Relaxed structures from a DFT study of Al on Ti's site next to a vacancy of O in TiO2 (I41/amd)

They can include metastable forms, forms that only their symmetry keeps from distorting, and reference structures, such as a clean host or a free molecule. Many lattices were held, and may come from another functional. Learned potentials proposed many of the starting structures, and made any amorphous part.

A supercell with the defect (1 Al, 107 O and 53 Ti atoms, charge +1), relaxed in r2SCAN:
161
Lattice="-3.7775 7.5551 9.5809 -7.5551 3.7775 -9.5809 -13.2214 -1.8888 4.7904" pbc="T T T"
O -15.085 2.832 -6.406
O -7.551 2.772 -6.416
O -11.29 2.857 -6.415
Ti -13.197 2.835 -6.012
Ti -5.687 2.844 -5.975
Ti -9.416 2.883 -5.988
O -13.211 4.723 -5.58
O -9.407 4.74 -5.55
O -17.003 2.833 -4.012
O -13.223 2.834 -4.009
O -5.699 2.835 -3.995
O -9.418 2.851 -3.988
O -9.484 6.629 -3.966
Ti -17.008 4.699 -3.587
Ti -13.225 4.715 -3.596
Ti -9.44 4.746 -3.555
O -15.116 4.723 -3.187
O -11.332 4.698 -3.177
O -7.549 4.751 -3.165
O -1.908 0.905 -1.662
O -13.239 0.943 -1.62
O -5.669 0.942 -1.616
O -17.036 0.951 -1.629
O -9.449 0.953 -1.609
O -17.003 4.73 -1.604
O -13.226 4.722 -1.602
O -9.444 4.723 -1.586
O -5.653 4.712 -1.585
O -20.777 4.761 -1.553
O -13.203 8.556 -1.58
O -9.462 8.56 -1.574
Ti -15.128 0.94 -1.247
Ti -11.354 0.933 -1.23
Ti -7.551 0.944 -1.199
Ti -3.785 0.94 -1.212
Ti -18.877 4.715 -1.163
Ti -15.112 4.727 -1.197
Ti -11.343 4.705 -1.201
Ti -7.546 4.72 -1.179
Ti -11.336 8.484 -1.13
O -18.9 2.836 -0.767
O -15.125 2.829 -0.797
O -11.34 2.824 -0.798
O -7.558 2.833 -0.788
O -3.773 2.82 -0.786
O -18.891 6.612 -0.781
O -15.103 6.612 -0.789
O -11.332 6.626 -0.81
O -7.559 6.614 -0.782
O -11.334 10.541 -0.48
O -15.092 0.938 0.77
O -11.36 0.937 0.776
O -7.529 0.95 0.788
O -3.772 0.944 0.781
O -18.865 4.722 0.812
O -15.125 4.714 0.791
O -11.334 4.702 0.778
O -7.549 4.716 0.797
O -11.328 8.433 0.822
O -15.052 8.504 0.796
Ti -18.887 2.83 1.222
Ti -15.119 2.81 1.175
Ti -11.321 2.802 1.183
Ti -7.545 2.831 1.205
Ti -3.768 2.813 1.205
Ti -22.675 6.633 1.224
Ti -18.893 6.615 1.212
Ti -15.118 6.603 1.189
Ti -11.32 6.567 1.219
Ti -7.561 6.612 1.196
Ti -15.009 10.393 1.197
Al -11.329 10.128 1.322
O -16.986 2.819 1.619
O -9.453 2.826 1.613
O -5.658 2.838 1.612
O -13.222 2.867 1.606
O -20.785 6.599 1.627
O -16.999 6.632 1.601
O -13.223 6.588 1.606
O -9.443 6.563 1.615
O -13.141 10.474 1.587
O -11.306 -0.988 3.134
O -15.077 2.734 3.202
O -11.36 2.731 3.198
O -7.557 2.828 3.194
O -3.771 2.824 3.188
O -18.885 6.601 3.197
O -15.109 6.617 3.182
O -11.334 6.62 3.188
O -7.556 6.583 3.186
Ti -13.222 -1.063 3.434
Ti -9.423 -0.951 3.572
Ti -16.984 2.813 3.605
Ti -9.449 2.811 3.598
Ti -5.665 2.834 3.6
Ti -1.902 2.842 3.626
Ti -13.221 2.972 3.55
Ti -20.777 6.618 3.607
Ti -16.996 6.612 3.593
Ti -9.437 6.598 3.603
Ti -5.674 6.602 3.582
Ti -13.231 6.695 3.558
O -9.435 0.93 4
O -16.962 4.708 3.991
O -13.218 4.742 3.958
O -9.471 4.699 4.004
O -5.645 4.716 4.006
O -20.758 8.501 3.995
O -16.982 8.504 3.987
O -13.241 8.526 3.993
O -9.429 8.49 3.998
O -13.22 0.561 4.332
O -16.966 2.82 5.587
O -9.485 2.813 5.587
O -5.636 2.836 5.592
O -13.212 2.895 5.554
O -20.835 6.615 5.594
O -17.01 6.608 5.569
O -13.223 6.636 5.563
O -9.433 6.595 5.583
O -5.706 6.61 5.558
Ti -17.002 4.719 5.973
Ti -9.436 4.703 5.991
Ti -5.652 4.728 5.994
Ti -13.214 4.836 6.028
Ti -20.884 8.511 5.986
Ti -17.042 8.506 5.971
Ti -9.464 8.491 5.973
Ti -13.235 8.553 6.003
Ti -13.218 1.181 6.072
O -15.083 0.877 6.422
O -11.361 0.859 6.421
O -18.89 4.72 6.38
O -15.105 4.732 6.385
O -11.331 4.735 6.396
O -7.545 4.694 6.406
O -3.778 4.804 6.436
O -18.911 8.501 6.379
O -15.12 8.505 6.386
O -11.341 8.485 6.391
O -7.576 8.524 6.368
O -22.742 8.578 6.373
O -17 4.722 7.967
O -13.219 4.736 7.962
O -9.44 4.712 7.982
Ti -15.129 4.717 8.375
Ti -11.316 4.719 8.394
Ti -7.546 4.732 8.392
O -15.124 2.838 8.801
O -18.915 6.61 8.755
O -15.104 6.609 8.765
O -11.319 6.611 8.787
O -7.558 6.612 8.786
O -15.066 4.727 10.356
O -11.336 4.723 10.375
Ti -18.937 6.613 10.737
Ti -15.043 6.61 10.753
Ti -11.27 6.617 10.773
O -16.997 6.553 11.131
O -13.189 6.641 11.163
O -9.407 6.606 11.178
